Relaxed structures: Pmn21 TaIrTe4(001) on P-6m2 TaN(11-20)

3 cells of TaIrTe4(001) on 10 of TaN(11-20), with [100] along [1-10-1]; the film is strained by +3.8% and −1.9% in the plane and −0.9% along its normal. The learned potential PET-MAD placed the film on the substrate, for up to three pairs of terminations. DFT then relaxed up to 6 Å on each side of the interface, with the rest of the substrate held and the rest of the film rigid, and the same atoms of each slab alone.

The interface (12 Ir, 80 N, 92 Ta and 48 Te atoms), relaxed in r2SCAN+rVV10:
232
Lattice="-5.7615 10.1516 0 -8.6423 -10.1516 0 0 0 36" pbc="T T F"
Ta -8.638 -7.741 6.57
N -10.078 -4.141 6.614
N -7.197 -4.141 6.614
N -4.316 -4.141 6.614
Ta -11.519 -2.665 6.57
Ta -8.638 -2.665 6.57
Ta -5.757 -2.665 6.57
Ta -2.876 -2.665 6.57
N -12.958 0.935 6.614
N -10.078 0.935 6.614
N -7.197 0.935 6.614
N -4.316 0.935 6.614
N -1.435 0.935 6.614
Ta -11.519 2.411 6.57
Ta -8.638 2.411 6.57
Ta -5.757 2.411 6.57
Ta -2.876 2.411 6.57
N -7.197 6.011 6.614
N -4.316 6.011 6.614
Ta -5.757 7.486 6.57
Ta -8.637 -10.143 7.894
N -10.081 -6.77 7.918
N -7.2 -6.77 7.918
Ta -11.518 -5.068 7.894
Ta -8.637 -5.068 7.894
Ta -5.756 -5.068 7.894
N -12.962 -1.694 7.918
N -10.081 -1.694 7.918
N -7.2 -1.694 7.918
N -4.32 -1.694 7.918
Ta -11.518 0.008 7.894
Ta -8.637 0.008 7.894
Ta -5.756 0.008 7.894
Ta -2.876 0.008 7.894
N -10.081 3.382 7.918
N -7.2 3.382 7.918
N -4.32 3.382 7.918
Ta -8.637 5.084 7.894
Ta -5.756 5.084 7.894
N -7.2 8.458 7.918
Ta -8.64 -7.615 9.41
N -10.083 -4.232 9.427
N -7.202 -4.232 9.427
N -4.322 -4.232 9.427
Ta -11.52 -2.539 9.41
Ta -8.64 -2.539 9.41
Ta -5.759 -2.539 9.41
Ta -2.878 -2.539 9.41
N -12.964 0.844 9.427
N -10.083 0.844 9.427
N -7.202 0.844 9.427
N -4.322 0.844 9.427
N -1.441 0.844 9.427
Ta -11.52 2.537 9.41
Ta -8.64 2.537 9.41
Ta -5.759 2.537 9.41
Ta -2.878 2.537 9.41
N -7.202 5.92 9.427
N -4.322 5.92 9.427
Ta -5.759 7.612 9.41
Ta -8.641 -10.151 10.862
N -10.083 -6.757 10.867
N -7.203 -6.757 10.867
Ta -11.521 -5.075 10.862
Ta -8.641 -5.075 10.862
Ta -5.76 -5.075 10.862
N -12.964 -1.681 10.867
N -10.083 -1.681 10.867
N -7.203 -1.681 10.867
N -4.322 -1.681 10.867
N -1.441 -1.681 10.867
Ta -11.521 0 10.862
Ta -8.641 0 10.862
Ta -5.76 0 10.862
Ta -2.879 0 10.862
N -10.083 3.395 10.867
N -7.203 3.395 10.867
N -4.322 3.395 10.867
Ta -8.641 5.076 10.862
Ta -5.76 5.076 10.862
Ta -8.637 -7.604 12.345
N -10.08 -4.223 12.34
N -7.201 -4.228 12.342
N -4.318 -4.23 12.339
Ta -11.52 -2.532 12.342
Ta -8.64 -2.537 12.342
Ta -5.759 -2.542 12.338
Ta -2.877 -2.541 12.335
N -12.959 0.857 12.339
N -10.084 0.856 12.336
N -7.204 0.854 12.326
N -4.318 0.855 12.317
N -1.429 0.857 12.327
Ta -8.643 2.544 12.341
Ta -5.76 2.543 12.327
Ta -2.875 2.545 12.329
N -7.196 5.925 12.335
N -4.316 5.932 12.335
Ta -5.757 7.619 12.339
Ta -11.522 2.546 12.351
Ta -8.636 -10.13 13.804
N -10.073 -6.763 13.792
N -7.198 -6.764 13.813
Ta -11.519 -5.062 13.808
Ta -8.636 -5.067 13.819
Ta -5.758 -5.071 13.818
N -12.961 -1.688 13.8
N -10.081 -1.693 13.793
N -7.196 -1.699 13.788
N -4.314 -1.702 13.773
Ta -11.519 0.024 13.81
Ta -8.642 0.014 13.789
Ta -5.759 0.004 13.777
Ta -2.871 0.005 13.767
N -10.08 3.386 13.809
N -7.201 3.381 13.782
N -4.312 3.384 13.766
Ta -8.636 5.077 13.808
Ta -5.752 5.088 13.8
N -7.194 8.455 13.785
N -4.313 0.857 15.239
Ta -8.642 -7.584 15.315
N -10.08 -4.204 15.328
N -7.199 -4.213 15.329
N -4.308 -4.221 15.315
Ta -11.518 -2.519 15.293
Ta -8.637 -2.542 15.293
Ta -5.755 -2.53 15.281
Ta -2.869 -2.543 15.272
N -12.966 0.876 15.313
N -10.077 0.872 15.294
N -7.191 0.86 15.273
N -1.424 0.87 15.277
Ta -5.757 2.548 15.256
Ta -11.52 2.574 15.339
Ta -8.632 2.563 15.306
Ta -2.874 2.562 15.265
N -7.182 5.938 15.303
N -4.309 5.95 15.305
Ta -5.75 7.636 15.289
N -10.118 -6.658 16.542
N -10.075 -1.591 16.544
N -7.183 -1.569 16.546
N -4.315 -1.557 16.487
N -1.433 -1.563 16.518
N -4.325 3.431 16.46
N -7.154 3.473 16.527
N -7.222 -6.643 16.586
N -12.953 -1.565 16.561
Ta -8.597 -0.11 16.619
Ta -2.894 -0.101 16.606
N -10.064 3.502 16.595
Ta -11.52 -0.097 16.683
Ta -5.695 -0.081 16.678
Ta -8.598 4.957 16.749
Ta -5.736 4.976 16.692
Ta -2.863 4.985 16.728
Ta -5.781 10.072 16.709
Ta -8.647 -5.162 16.781
Ta -5.75 -5.164 16.764
Te -4.103 -3.406 18.714
Te -6.305 6.823 18.813
Te -7.707 -3.299 18.958
Te -9.868 0.343 19.06
Te -4.177 3.901 19.081
Te -2.459 0.243 19.305
Te -11.363 -3.134 19.402
Te -13.384 0.333 19.444
Te -6.116 0.371 19.4
Te -5.718 -6.366 19.504
Te -8.014 3.727 19.598
Te -9.302 -6.231 19.658
Ta -2.28 -2.411 20.688
Ir -9.496 -1.761 20.667
Ta -5.726 -2.402 20.761
Ir -4.79 8.075 20.752
Ir -9.49 -8.558 20.914
Ir -11.393 1.505 20.856
Ta -3.983 1.931 20.9
Ta -5.919 5.119 20.924
Ir -11.372 -5.243 21.032
Ir -7.359 -5.005 21.013
Ta -4.116 -4.785 21.101
Ta -8.388 1.293 21.067
Te -11.463 -0.804 22.12
Te -9.418 -3.904 22.247
Te -4.107 -0.642 22.225
Te -7.513 -7.424 22.307
Te -0.713 -0.713 22.313
Te -6.193 2.642 22.408
Te -7.688 -0.915 22.459
Te -9.9 2.783 22.704
Te -4.297 6.268 22.706
Te -2.357 2.85 22.779
Te -7.81 6.063 22.799
Te -5.869 -3.984 23.005
Te -8.85 -5.952 25.731
Te -3.768 -2.679 25.701
Te -10.771 -2.568 25.731
Te -5.688 0.705 25.701
Te -12.691 0.816 25.731
Te -7.609 4.089 25.701
Te -2.026 0.731 26.16
Te -3.947 4.115 26.16
Te -5.867 7.499 26.16
Te -5.35 -6.03 26.347
Te -7.271 -2.646 26.347
Te -9.191 0.737 26.347
Ir -7.365 -7.322 27.547
Ir -9.286 -3.938 27.547
Ir -11.206 -0.554 27.547
Ta -10.361 -6.982 27.648
Ta -12.282 -3.598 27.648
Ta -4.177 -0.672 27.556
Ta -14.203 -0.214 27.648
Ta -6.098 2.712 27.556
Ta -8.018 6.095 27.556
Ir -5.258 -3.728 27.7
Ir -7.179 -0.344 27.7
Ir -9.099 3.039 27.7
Te -7.275 -5.021 28.938
Te -9.196 -1.637 28.938
Te -11.116 1.747 28.938
Te -1.953 -1.62 29.064
Te -3.874 1.764 29.064
Te -5.794 5.148 29.064
Te -8.868 -8.366 29.516
Te -10.788 -4.982 29.516
Te -5.656 -1.691 29.502
Te -12.709 -1.598 29.516
Te -7.576 1.693 29.502
Te -9.497 5.077 29.502

The strained slab of Pmn21 TaIrTe4(001) alone (12 Ir, 12 Ta and 48 Te atoms), relaxed in r2SCAN+rVV10:
72
Lattice="-5.7615 10.1516 0 -8.6423 -10.1516 0 0 0 24" pbc="T T F"
Te -2.391 0.239 6.727
Te -4.311 3.622 6.727
Te -6.233 7.005 6.727
Te -5.938 -6.653 6.876
Te -7.857 -3.269 6.876
Te -9.779 0.114 6.876
Te -4.172 -3.175 7.28
Te -6.092 0.21 7.278
Te -8.012 3.593 7.278
Te -9.475 -6.556 7.382
Te -11.396 -3.172 7.382
Te -13.316 0.211 7.382
Ta -1.983 -1.758 8.603
Ta -3.903 1.626 8.603
Ta -5.824 5.009 8.603
Ir -7.459 -5.308 8.667
Ir -9.38 -1.926 8.666
Ir -0.934 1.286 8.737
Ir -11.301 1.459 8.666
Ir -2.855 4.67 8.737
Ir -4.776 8.053 8.736
Ta -6.383 -2.239 8.814
Ta -8.302 1.141 8.814
Ta -10.221 4.524 8.814
Te -7.562 -7.616 10.016
Te -9.482 -4.233 10.017
Te -11.403 -0.85 10.016
Te -4.2 -0.828 10.107
Te -6.12 2.556 10.107
Te -8.04 5.94 10.107
Te -2.428 2.649 10.546
Te -4.349 6.033 10.546
Te -6.27 9.417 10.546
Te -5.993 -4.252 10.672
Te -7.917 -0.869 10.674
Te -9.837 2.514 10.673
Te -8.729 -5.994 13.409
Te -3.647 -2.721 13.378
Te -10.65 -2.61 13.409
Te -5.567 0.663 13.378
Te -12.57 0.774 13.409
Te -7.488 4.047 13.378
Te -1.905 0.69 13.838
Te -3.826 4.073 13.838
Te -5.747 7.457 13.838
Te -5.229 -6.072 14.024
Te -7.15 -2.688 14.024
Te -9.07 0.696 14.024
Ir -7.244 -7.363 15.224
Ir -9.165 -3.98 15.224
Ta -4.056 -0.714 15.233
Ir -11.085 -0.596 15.224
Ta -5.977 2.67 15.233
Ta -7.897 6.053 15.233
Ta -10.241 -7.024 15.325
Ta -12.161 -3.64 15.325
Ta -14.082 -0.256 15.325
Ir -5.137 -3.77 15.377
Ir -7.058 -0.386 15.377
Ir -8.978 2.997 15.377
Te -7.154 -5.063 16.615
Te -9.075 -1.679 16.615
Te -10.995 1.705 16.615
Te -1.832 -1.662 16.741
Te -3.753 1.722 16.741
Te -5.673 5.106 16.741
Te -8.747 -8.408 17.193
Te -10.667 -5.024 17.193
Te -5.535 -1.733 17.179
Te -12.588 -1.64 17.193
Te -7.455 1.651 17.179
Te -9.376 5.035 17.179
